Relaxed structures: Cmcm BaPd(010) on P-4m2 Ga2AsP(112) [zincblende (110)]

6 cells of BaPd(010) on 3 of Ga2AsP(112), with [001] along [20-1]; the film is strained by +4.1% and +2.9% in the plane and −5.2% along its normal. The learned potential PET-MAD placed the film on the substrate, for up to three pairs of terminations. DFT then relaxed up to 6 Å on each side of the interface, with the rest of the substrate held and the rest of the film rigid, and the same atoms of each slab alone.

The interface (36 As, 24 Ba, 72 Ga, 36 P and 24 Pd atoms), relaxed in r2SCAN+rVV10:
192
Lattice="5.5327 7.8446 0 -11.0655 7.8446 0 0 0 48" pbc="T T F"
As -8.109 5.832 7.455
As -2.576 5.832 7.455
As 2.957 5.832 7.455
P -8.148 9.689 7.576
P -2.615 9.689 7.576
P 2.917 9.689 7.576
Ga -3.711 3.817 8.13
Ga 1.821 3.817 8.13
Ga -3.711 11.661 8.13
Ga -9.33 7.78 8.167
Ga -3.797 7.78 8.167
Ga 1.735 7.78 8.167
Ga -1.369 1.84 9.595
Ga -6.939 5.849 9.632
Ga -1.406 5.849 9.632
Ga 4.126 5.849 9.632
Ga -6.902 9.684 9.595
Ga -1.369 9.684 9.595
As -0.007 3.853 9.685
P -5.535 7.756 9.725
P -0.003 7.756 9.725
As -5.54 11.698 9.685
As -0.007 11.697 9.685
P -5.535 15.601 9.725
P -2.746 5.8 11.632
P 2.787 5.8 11.632
Ga -9.654 7.736 11.646
Ga -4.122 7.736 11.646
Ga 1.411 7.736 11.646
As -8.27 9.735 11.639
As -2.737 9.735 11.639
As 2.796 9.735 11.639
P -2.746 13.644 11.632
Ga -4.145 3.877 11.691
Ga 1.387 3.877 11.691
Ga -4.145 11.722 11.691
Ga -1.383 1.915 13.645
P 0 3.842 13.611
Ga -6.916 5.769 13.576
Ga -1.383 5.769 13.576
As -5.533 7.764 13.611
As 0 7.764 13.611
Ga -6.916 9.76 13.645
Ga -1.383 9.76 13.645
P -5.533 11.687 13.611
P 0 11.687 13.611
Ga -6.916 13.613 13.576
As -5.533 15.609 13.611
Ga -4.15 3.817 15.537
Ga 1.383 3.817 15.537
Ga -4.15 11.662 15.537
As -2.766 5.813 15.572
As 2.766 5.813 15.572
Ga -9.682 7.809 15.606
Ga -4.15 7.809 15.606
Ga 1.383 7.809 15.606
P -8.299 9.735 15.572
P -2.766 9.735 15.572
P 2.766 9.735 15.572
As -2.766 13.658 15.572
Ga -1.383 1.866 17.498
As 0 3.862 17.533
P -5.533 7.784 17.533
P 0 7.784 17.533
Ga -6.916 9.711 17.498
Ga -1.383 9.711 17.498
As -5.533 11.707 17.533
As 0 11.707 17.533
P -5.533 15.629 17.533
Ga -6.916 5.858 17.567
Ga -1.383 5.858 17.567
Ga -6.916 13.702 17.567
Ga -4.15 3.907 19.528
Ga 1.383 3.907 19.528
P -2.766 5.833 19.494
P 2.766 5.833 19.494
Ga -9.682 7.76 19.46
Ga -4.15 7.76 19.46
Ga 1.383 7.76 19.46
As -8.299 9.755 19.494
As -2.766 9.755 19.494
As 2.766 9.755 19.494
Ga -4.15 11.751 19.528
P -2.766 13.678 19.494
Ga -6.916 5.809 21.421
Ga -1.383 5.809 21.421
Ga -6.916 13.653 21.421
Ga -1.383 1.956 21.489
P 0 3.882 21.455
As -5.533 7.804 21.455
As 0 7.804 21.455
Ga -6.916 9.8 21.489
Ga -1.383 9.8 21.489
P -5.533 11.727 21.455
P 0 11.727 21.455
As -5.533 15.649 21.455
Ga -4.15 3.858 23.382
Ga 1.383 3.858 23.382
As -2.766 5.853 23.416
As 2.766 5.853 23.416
P -8.299 9.776 23.416
P -2.766 9.776 23.416
P 2.766 9.776 23.416
Ga -4.15 11.702 23.382
As -2.766 13.698 23.416
Ga -9.682 7.849 23.451
Ga -4.15 7.849 23.451
Ga 1.383 7.849 23.451
Ga -1.349 1.911 25.281
Ga -1.404 9.731 25.332
As 0.012 3.914 25.377
Ga -6.898 5.908 25.384
P -5.506 7.809 25.431
P -0.025 7.808 25.351
Ga -6.919 9.717 25.395
As -5.519 11.721 25.358
As 0.005 11.736 25.387
Ga -6.872 13.729 25.363
P -5.514 15.671 25.384
Ga -1.433 5.892 25.494
As 2.741 9.764 27.239
Ga -4.061 3.998 27.347
P -8.303 5.904 27.321
P 2.734 5.861 27.254
Ga 1.343 7.758 27.266
Ga -9.666 7.858 27.327
As -2.899 9.675 27.307
Ga -4.117 11.784 27.339
Ga 1.43 3.87 27.359
P -2.683 5.877 27.547
Ga -4.304 7.619 27.539
As -8.191 9.771 27.485
Ga -0.89 2.005 28.631
Ga -0.941 9.751 28.612
Ga -6.491 5.946 28.811
Ga -6.585 13.708 28.76
P 0.036 11.715 29.232
P -5.505 11.77 29.197
P 0.169 3.92 29.348
As 0.199 7.798 29.39
As -10.977 7.821 29.499
Ga -1.387 5.749 29.741
Ga -7.19 10.03 29.821
As -5.476 7.929 29.856
Ba 1.98 5.917 31.472
Ba -8.331 7.297 31.643
Ba -1.687 8.776 31.806
Ba -0.708 2.193 31.947
Ba -4.383 4.962 31.859
Ba -5.154 11.469 32.135
Pd -8.231 10.472 32.158
Pd -1.325 5.554 32.309
Pd -4.912 8.103 32.372
Pd 1.576 9.389 33.155
Pd -5.838 14.608 33.168
Pd -2.12 11.999 33.331
Pd 0.126 7.229 33.922
Pd -9.806 8.89 34.009
Pd -7.421 12.511 33.982
Pd -2.479 3.659 34.109
Pd -6.227 6.314 34.091
Pd -3.539 9.8 34.159
Ba -6.768 9.352 34.902
Ba 0.683 4.197 34.972
Ba -3.025 6.771 34.983
Ba 3.345 8.005 35.045
Ba -0.214 10.68 35.107
Ba -3.946 13.411 35.167
Ba -2.577 3.508 37.398
Ba -6.266 6.123 37.398
Ba 0.189 7.431 37.398
Ba -9.954 8.738 37.398
Ba -3.499 10.045 37.398
Ba -7.188 12.66 37.398
Pd 0.654 4.167 38.249
Pd -3.034 6.782 38.249
Pd 3.421 8.09 38.249
Pd -6.723 9.397 38.249
Pd -0.268 10.705 38.249
Pd -3.957 13.319 38.249
Pd -0.725 2.206 39.566
Pd -4.413 4.821 39.566
Pd 2.042 6.129 39.566
Pd -8.102 7.436 39.566
Pd -1.647 8.743 39.566
Pd -5.335 11.358 39.566
Ba -1.189 5.476 40.593
Ba -4.877 8.091 40.593
Ba 1.578 9.398 40.593
Ba -8.566 10.705 40.593
Ba -2.111 12.013 40.593
Ba -5.799 14.628 40.593

The strained slab of Cmcm BaPd(010) alone (24 Ba and 24 Pd atoms), relaxed in r2SCAN+rVV10:
48
Lattice="5.5327 7.8446 0 -11.0655 7.8446 0 0 0 22.4" pbc="T T F"
Ba -0.742 2.214 6.772
Ba -4.43 4.828 6.773
Ba 2.022 6.135 6.772
Ba -8.118 7.443 6.771
Ba -1.665 8.753 6.772
Ba -5.352 11.37 6.773
Pd -1.202 5.482 7.797
Pd -4.892 8.097 7.798
Pd 1.561 9.405 7.798
Pd -8.58 10.716 7.8
Pd -2.128 12.017 7.797
Pd -5.813 14.633 7.794
Pd -2.587 3.521 9.103
Pd -6.278 6.136 9.102
Pd 0.177 7.445 9.105
Pd -9.964 8.751 9.101
Pd -3.51 10.057 9.107
Pd -7.198 12.677 9.107
Ba 0.64 4.174 9.995
Ba -3.047 6.79 9.993
Ba 3.407 8.096 9.993
Ba -6.737 9.404 9.993
Ba -0.283 10.711 9.994
Ba -3.97 13.328 9.994
Ba -2.588 3.519 12.4
Ba -6.276 6.134 12.4
Ba 0.179 7.442 12.4
Ba -9.965 8.749 12.4
Ba -3.51 10.056 12.4
Ba -7.199 12.671 12.4
Pd 0.644 4.178 13.251
Pd -3.045 6.793 13.251
Pd 3.41 8.101 13.251
Pd -6.733 9.408 13.251
Pd -0.278 10.716 13.251
Pd -3.967 13.331 13.251
Pd -0.735 2.218 14.568
Pd -4.424 4.832 14.568
Pd 2.031 6.14 14.568
Pd -8.112 7.447 14.568
Pd -1.657 8.755 14.568
Pd -5.346 11.37 14.568
Ba -1.199 5.487 15.595
Ba -4.888 8.102 15.595
Ba 1.567 9.409 15.595
Ba -8.576 10.716 15.595
Ba -2.121 12.024 15.595
Ba -5.81 14.639 15.595
